Relaxed surfaces of RuAl3Ni5Te (P4/nmm)

Miller indices refer to the conventional cell with roughly a = 4.1 Å, c = 17.5 Å. A slab's termination, or an adsorbate's site, needn't be the most stable one. Unless it was free, the lattice is the bulk crystal's, which may come from another functional.

A (001) slab (6 Al, 10 Ni, 2 Ru and 2 Te atoms), relaxed in r2SCAN:
20
Lattice="4.1115 0 0 0 4.1115 0 0 0 28.5616" pbc="T T F"
Te 2.056 0 7.234
Ni 0 0 8.699
Ni 2.056 2.056 8.699
Ni 2.056 0 10.039
Al 0 2.056 9.983
Ni 0 0 11.391
Ni 2.056 2.056 11.391
Al 2.056 0 12.758
Al 0 2.056 12.819
Ru 0 0 14.281
Ru 2.056 2.056 14.281
Al 2.056 0 15.743
Al 0 2.056 15.804
Ni 0 0 17.171
Ni 2.056 2.056 17.171
Ni 0 2.056 18.523
Al 2.056 0 18.579
Ni 0 0 19.863
Ni 2.056 2.056 19.863
Te 0 2.056 21.327

A (001) slab with H added as an adsorbate (24 Al, 1 H, 40 Ni, 8 Ru and 8 Te atoms), relaxed in r2SCAN with the first 44 atoms held:
81
Lattice="8.223 0 0 0 8.223 0 0 0 28.5616" pbc="T T F"
Te 2.056 0 5.984
Te 6.167 0 5.984
Te 2.056 4.112 5.984
Te 6.167 4.112 5.984
Ni 0 0 7.449
Ni 4.112 0 7.449
Ni 2.056 2.056 7.449
Ni 6.167 2.056 7.449
Ni 0 4.112 7.449
Ni 4.112 4.112 7.449
Ni 2.056 6.167 7.449
Ni 6.167 6.167 7.449
Al 0 2.056 8.733
Al 4.112 2.056 8.733
Al 0 6.167 8.733
Al 4.112 6.167 8.733
Ni 2.056 0 8.789
Ni 6.167 0 8.789
Ni 2.056 4.112 8.789
Ni 6.167 4.112 8.789
Ni 0 0 10.141
Ni 4.112 0 10.141
Ni 2.056 2.056 10.141
Ni 6.167 2.056 10.141
Ni 0 4.112 10.141
Ni 4.112 4.112 10.141
Ni 2.056 6.167 10.141
Ni 6.167 6.167 10.141
Al 2.056 0 11.508
Al 6.167 0 11.508
Al 2.056 4.112 11.508
Al 6.167 4.112 11.508
Al 0 2.056 11.569
Al 4.112 2.056 11.569
Al 0 6.167 11.569
Al 4.112 6.167 11.569
Ru 0 0 13.031
Ru 4.112 0 13.031
Ru 2.056 2.056 13.031
Ru 6.167 2.056 13.031
Ru 0 4.112 13.031
Ru 4.112 4.112 13.031
Ru 2.056 6.167 13.031
Ru 6.167 6.167 13.031
Al 6.186 0.009 14.486
Al 2.047 4.092 14.486
Al 6.16 4.119 14.488
Al 4.107 6.172 14.549
Al 2.075 8.204 14.478
Al 4.105 2.06 14.551
Al 8.211 2.068 14.55
Al 8.218 6.174 14.551
Ni 0.061 0.025 15.915
Ni 4.184 0.011 15.921
Ni 2.031 1.994 15.915
Ni 6.145 2.081 15.928
Ni 4.088 4.128 15.92
Ni 8.198 4.134 15.928
Ni 2.045 6.095 15.921
Ni 6.151 6.191 15.92
Al 6.259 0.025 17.33
Ni 4.071 2.073 17.269
Ni 8.203 2.075 17.283
Al 2.031 4.02 17.33
Al 6.129 4.149 17.332
Ni 4.099 6.18 17.285
Ni 8.206 6.207 17.269
Al 2.145 8.134 17.274
Ni 4.206 0.031 18.607
Ni 6.127 2.084 18.596
Ni 4.064 4.11 18.617
Ni 8.195 4.152 18.596
Ni 2.024 6.073 18.607
Ni 6.168 6.215 18.617
Ni 0.152 0.023 18.677
Ni 2.033 1.904 18.677
H 1.686 0.37 19.091
Te 4.125 2.081 20.102
Te 8.118 2.161 20.087
Te 4.099 6.18 20.06
Te 8.198 6.154 20.102

A (001) slab with H added as an adsorbate (24 Al, 1 H, 40 Ni, 8 Ru and 8 Te atoms), relaxed in r2SCAN with the first 44 atoms held:
81
Lattice="8.223 0 0 0 8.223 0 0 0 28.5616" pbc="T T F"
Te 2.056 0 5.984
Te 6.167 0 5.984
Te 2.056 4.112 5.984
Te 6.167 4.112 5.984
Ni 0 0 7.449
Ni 4.112 0 7.449
Ni 2.056 2.056 7.449
Ni 6.167 2.056 7.449
Ni 0 4.112 7.449
Ni 4.112 4.112 7.449
Ni 2.056 6.167 7.449
Ni 6.167 6.167 7.449
Al 0 2.056 8.733
Al 4.112 2.056 8.733
Al 0 6.167 8.733
Al 4.112 6.167 8.733
Ni 2.056 0 8.789
Ni 6.167 0 8.789
Ni 2.056 4.112 8.789
Ni 6.167 4.112 8.789
Ni 0 0 10.141
Ni 4.112 0 10.141
Ni 2.056 2.056 10.141
Ni 6.167 2.056 10.141
Ni 0 4.112 10.141
Ni 4.112 4.112 10.141
Ni 2.056 6.167 10.141
Ni 6.167 6.167 10.141
Al 2.056 0 11.508
Al 6.167 0 11.508
Al 2.056 4.112 11.508
Al 6.167 4.112 11.508
Al 0 2.056 11.569
Al 4.112 2.056 11.569
Al 0 6.167 11.569
Al 4.112 6.167 11.569
Ru 0 0 13.031
Ru 4.112 0 13.031
Ru 2.056 2.056 13.031
Ru 6.167 2.056 13.031
Ru 0 4.112 13.031
Ru 4.112 4.112 13.031
Ru 2.056 6.167 13.031
Ru 6.167 6.167 13.031
Al 2.073 0 14.472
Al 6.188 0 14.483
Al 2.046 4.112 14.488
Al 6.159 4.112 14.492
Al 4.108 2.058 14.551
Al 8.216 2.06 14.551
Al 4.108 6.165 14.551
Al 8.216 6.163 14.551
Ni 0.05 0 15.912
Ni 4.194 0 15.914
Ni 2.039 2.073 15.918
Ni 6.153 2.052 15.926
Ni 4.073 4.112 15.927
Ni 8.202 4.112 15.933
Ni 2.039 6.15 15.918
Ni 6.153 6.171 15.926
Al 2.147 0 17.221
Al 6.252 0 17.341
Ni 8.209 2.048 17.281
Ni 4.088 2.057 17.279
Al 6.124 4.112 17.329
Ni 4.088 6.166 17.279
Ni 8.209 6.175 17.281
Al 2.023 4.112 17.372
Ni 4.178 0 18.611
Ni 6.15 2.043 18.61
Ni 4.072 4.112 18.624
Ni 8.175 4.112 18.606
Ni 6.15 6.18 18.61
Ni 0.179 0 18.675
Ni 2.032 1.956 18.653
Ni 2.032 6.267 18.653
H 1.741 0 19.046
Te 4.118 2.064 20.086
Te 8.159 2.112 20.093
Te 8.159 6.111 20.093
Te 4.118 6.159 20.086

A (001) slab with H added as an adsorbate (24 Al, 1 H, 40 Ni, 8 Ru and 8 Te atoms), relaxed in r2SCAN with the first 44 atoms held:
81
Lattice="8.223 0 0 0 8.223 0 0 0 28.5616" pbc="T T F"
Te 2.056 0 5.984
Te 6.167 0 5.984
Te 2.056 4.112 5.984
Te 6.167 4.112 5.984
Ni 0 0 7.449
Ni 4.112 0 7.449
Ni 2.056 2.056 7.449
Ni 6.167 2.056 7.449
Ni 0 4.112 7.449
Ni 4.112 4.112 7.449
Ni 2.056 6.167 7.449
Ni 6.167 6.167 7.449
Al 0 2.056 8.733
Al 4.112 2.056 8.733
Al 0 6.167 8.733
Al 4.112 6.167 8.733
Ni 2.056 0 8.789
Ni 6.167 0 8.789
Ni 2.056 4.112 8.789
Ni 6.167 4.112 8.789
Ni 0 0 10.141
Ni 4.112 0 10.141
Ni 2.056 2.056 10.141
Ni 6.167 2.056 10.141
Ni 0 4.112 10.141
Ni 4.112 4.112 10.141
Ni 2.056 6.167 10.141
Ni 6.167 6.167 10.141
Al 2.056 0 11.508
Al 6.167 0 11.508
Al 2.056 4.112 11.508
Al 6.167 4.112 11.508
Al 0 2.056 11.569
Al 4.112 2.056 11.569
Al 0 6.167 11.569
Al 4.112 6.167 11.569
Ru 0 0 13.031
Ru 4.112 0 13.031
Ru 2.056 2.056 13.031
Ru 6.167 2.056 13.031
Ru 0 4.112 13.031
Ru 4.112 4.112 13.031
Ru 2.056 6.167 13.031
Ru 6.167 6.167 13.031
Al 2.056 0 14.466
Al 6.167 0 14.485
Al 2.056 4.112 14.485
Al 6.167 4.112 14.496
Al 4.115 2.059 14.552
Al 8.22 2.059 14.552
Al 4.115 6.164 14.552
Al 8.22 6.164 14.552
Ni 4.138 0 15.914
Ni 8.196 0 15.914
Ni 6.167 2.043 15.932
Ni 2.056 2.082 15.914
Ni 0.013 4.112 15.932
Ni 4.099 4.112 15.932
Ni 2.056 6.141 15.914
Ni 6.167 6.18 15.932
Al 2.056 0 17.173
Ni 0.004 2.052 17.284
Ni 4.107 2.052 17.284
Al 6.167 4.112 17.326
Ni 0.004 6.171 17.284
Ni 4.107 6.171 17.284
Al 6.167 0 17.38
Al 2.056 4.112 17.38
Ni 6.167 2.057 18.616
Ni 4.112 4.112 18.616
Ni 8.222 4.112 18.616
Ni 6.167 6.166 18.616
Ni 0.127 0 18.654
Ni 3.985 0 18.654
Ni 2.056 1.929 18.654
Ni 2.056 6.294 18.654
H 2.056 0 19.008
Te 4.148 2.093 20.094
Te 8.186 2.093 20.094
Te 4.148 6.13 20.094
Te 8.186 6.13 20.094

A (001) slab with H added as an adsorbate (24 Al, 1 H, 40 Ni, 8 Ru and 8 Te atoms), relaxed in r2SCAN with the first 44 atoms held:
81
Lattice="8.223 0 0 0 8.223 0 0 0 28.5616" pbc="T T F"
Te 2.056 0 5.984
Te 6.167 0 5.984
Te 2.056 4.112 5.984
Te 6.167 4.112 5.984
Ni 0 0 7.449
Ni 4.112 0 7.449
Ni 2.056 2.056 7.449
Ni 6.167 2.056 7.449
Ni 0 4.112 7.449
Ni 4.112 4.112 7.449
Ni 2.056 6.167 7.449
Ni 6.167 6.167 7.449
Al 0 2.056 8.733
Al 4.112 2.056 8.733
Al 0 6.167 8.733
Al 4.112 6.167 8.733
Ni 2.056 0 8.789
Ni 6.167 0 8.789
Ni 2.056 4.112 8.789
Ni 6.167 4.112 8.789
Ni 0 0 10.141
Ni 4.112 0 10.141
Ni 2.056 2.056 10.141
Ni 6.167 2.056 10.141
Ni 0 4.112 10.141
Ni 4.112 4.112 10.141
Ni 2.056 6.167 10.141
Ni 6.167 6.167 10.141
Al 2.056 0 11.508
Al 6.167 0 11.508
Al 2.056 4.112 11.508
Al 6.167 4.112 11.508
Al 0 2.056 11.569
Al 4.112 2.056 11.569
Al 0 6.167 11.569
Al 4.112 6.167 11.569
Ru 0 0 13.031
Ru 4.112 0 13.031
Ru 2.056 2.056 13.031
Ru 6.167 2.056 13.031
Ru 0 4.112 13.031
Ru 4.112 4.112 13.031
Ru 2.056 6.167 13.031
Ru 6.167 6.167 13.031
Al 2.059 0 14.488
Al 6.164 0 14.488
Al 0 2.059 14.55
Al 4.112 2.052 14.549
Al 2.052 4.112 14.485
Al 6.171 4.112 14.485
Al 0 6.164 14.55
Al 4.112 6.171 14.549
Ni 0 0 15.909
Ni 4.112 0 15.934
Ni 2.056 2.05 15.92
Ni 6.167 2.05 15.92
Ni 0 4.112 15.932
Ni 4.112 4.112 15.903
Ni 2.056 6.173 15.92
Ni 6.167 6.173 15.92
Al 2.033 0 17.346
Al 6.19 0 17.346
Ni 0 2.008 17.275
Ni 4.112 2.063 17.273
Al 2.087 4.112 17.309
Al 6.136 4.112 17.309
Ni 0 6.215 17.275
Ni 4.112 6.16 17.273
Ni 0 4.112 18.512
Ni 4.112 0 18.604
Ni 2.059 2.078 18.615
Ni 6.164 2.078 18.615
Ni 4.112 4.112 18.627
Ni 2.059 6.145 18.615
Ni 6.164 6.145 18.615
Ni 0 0 18.762
Te 4.112 2.048 20.08
Te 0 2.179 20.082
Te 0 6.044 20.082
Te 4.112 6.175 20.08
H 0 0 20.251

A (001) slab with O2H added as an adsorbate (24 Al, 1 H, 40 Ni, 2 O, 8 Ru and 8 Te atoms), relaxed in r2SCAN with the first 44 atoms held:
83
Lattice="8.223 0 0 0 8.223 0 0 0 28.5616" pbc="T T F"
Te 2.056 0 5.984
Te 6.167 0 5.984
Te 2.056 4.112 5.984
Te 6.167 4.112 5.984
Ni 0 0 7.449
Ni 4.112 0 7.449
Ni 2.056 2.056 7.449
Ni 6.167 2.056 7.449
Ni 0 4.112 7.449
Ni 4.112 4.112 7.449
Ni 2.056 6.167 7.449
Ni 6.167 6.167 7.449
Al 0 2.056 8.733
Al 4.112 2.056 8.733
Al 0 6.167 8.733
Al 4.112 6.167 8.733
Ni 2.056 0 8.789
Ni 6.167 0 8.789
Ni 2.056 4.112 8.789
Ni 6.167 4.112 8.789
Ni 0 0 10.141
Ni 4.112 0 10.141
Ni 2.056 2.056 10.141
Ni 6.167 2.056 10.141
Ni 0 4.112 10.141
Ni 4.112 4.112 10.141
Ni 2.056 6.167 10.141
Ni 6.167 6.167 10.141
Al 2.056 0 11.508
Al 6.167 0 11.508
Al 2.056 4.112 11.508
Al 6.167 4.112 11.508
Al 0 2.056 11.569
Al 4.112 2.056 11.569
Al 0 6.167 11.569
Al 4.112 6.167 11.569
Ru 0 0 13.031
Ru 4.112 0 13.031
Ru 2.056 2.056 13.031
Ru 6.167 2.056 13.031
Ru 0 4.112 13.031
Ru 4.112 4.112 13.031
Ru 2.056 6.167 13.031
Ru 6.167 6.167 13.031
Al 2.048 0.004 14.485
Al 0.004 2.059 14.534
Al 2.059 4.116 14.484
Al 6.171 4.104 14.484
Al 4.111 6.166 14.539
Al 6.161 8.216 14.484
Al 4.116 2.055 14.553
Al 0 6.172 14.553
Ni 8.2 0.018 15.925
Ni 6.185 2.032 15.926
Ni 2.06 2.071 15.925
Ni 0.013 4.112 15.925
Ni 4.122 4.122 15.917
Ni 6.153 6.142 15.914
Ni 2.07 6.179 15.917
Ni 4.087 8.208 15.914
Ni 0.017 2.071 17.243
Ni 4.124 2.053 17.247
Ni 0 6.177 17.242
Al 2.037 0.009 17.325
Al 2.077 4.135 17.327
Al 6.173 4.091 17.325
Ni 4.112 6.165 17.293
Al 6.126 8.181 17.319
Ni 4.082 0.015 18.618
Ni 6.132 2.016 18.6
Ni 2.127 2.072 18.61
Ni 4.128 4.089 18.619
Ni 0.013 4.18 18.61
Ni 6.186 6.135 18.617
Ni 2.037 6.186 18.619
Ni 8.184 8.184 18.597
Te 0.007 2.054 19.88
Te 4.137 2.049 20.114
Te 0 6.19 20.114
Te 4.112 6.164 20.058
O 8.12 1.845 21.992
O 7.032 0.988 22.325
H 7.474 0.13 22.414

A (001) slab with O2H added as an adsorbate (24 Al, 1 H, 40 Ni, 2 O, 8 Ru and 8 Te atoms), relaxed in r2SCAN with the first 44 atoms held:
83
Lattice="8.223 0 0 0 8.223 0 0 0 28.5616" pbc="T T F"
Te 2.056 0 5.984
Te 6.167 0 5.984
Te 2.056 4.112 5.984
Te 6.167 4.112 5.984
Ni 0 0 7.449
Ni 4.112 0 7.449
Ni 2.056 2.056 7.449
Ni 6.167 2.056 7.449
Ni 0 4.112 7.449
Ni 4.112 4.112 7.449
Ni 2.056 6.167 7.449
Ni 6.167 6.167 7.449
Al 0 2.056 8.733
Al 4.112 2.056 8.733
Al 0 6.167 8.733
Al 4.112 6.167 8.733
Ni 2.056 0 8.789
Ni 6.167 0 8.789
Ni 2.056 4.112 8.789
Ni 6.167 4.112 8.789
Ni 0 0 10.141
Ni 4.112 0 10.141
Ni 2.056 2.056 10.141
Ni 6.167 2.056 10.141
Ni 0 4.112 10.141
Ni 4.112 4.112 10.141
Ni 2.056 6.167 10.141
Ni 6.167 6.167 10.141
Al 2.056 0 11.508
Al 6.167 0 11.508
Al 2.056 4.112 11.508
Al 6.167 4.112 11.508
Al 0 2.056 11.569
Al 4.112 2.056 11.569
Al 0 6.167 11.569
Al 4.112 6.167 11.569
Ru 0 0 13.031
Ru 4.112 0 13.031
Ru 2.056 2.056 13.031
Ru 6.167 2.056 13.031
Ru 0 4.112 13.031
Ru 4.112 4.112 13.031
Ru 2.056 6.167 13.031
Ru 6.167 6.167 13.031
Al 6.173 -0.001 14.495
Al 0.011 2.082 14.541
Al 2.027 4.098 14.484
Al 6.154 4.111 14.487
Al 2.085 8.207 14.494
Al 4.127 2.052 14.565
Al 4.106 6.183 14.55
Al 8.214 6.169 14.556
Ni 0.051 0.048 15.861
Ni 2.07 1.994 15.925
Ni 6.22 2.03 15.938
Ni 4.035 4.141 15.883
Ni 8.16 4.132 15.926
Ni 2.04 6.125 15.928
Ni 6.145 6.179 15.936
Ni 4.169 0.002 15.968
Ni 0.054 1.961 17.343
Ni 4.139 2.095 17.251
Al 2.036 4.035 17.307
Al 6.003 4.105 17.284
Ni 4.075 6.16 17.294
Ni 8.211 6.336 17.284
Al 2.044 8.162 17.373
Al 6.342 8.221 17.398
Ni 8.103 4.198 18.365
Ni 4.192 0.036 18.587
Ni 2.151 1.998 18.642
Ni 6.165 2.078 18.608
Ni 2.009 6.061 18.63
Ni 6.132 6.133 18.615
Ni 4.019 4.111 18.657
Ni 0.192 8.166 19.022
Te 0.024 2.385 19.974
Te 4.181 2.069 20.126
Te 8.149 5.893 20.094
Te 4.076 6.204 20.067
O 0.311 0.056 21.012
H 2.144 0.552 21.097
O 1.612 8.108 21.573
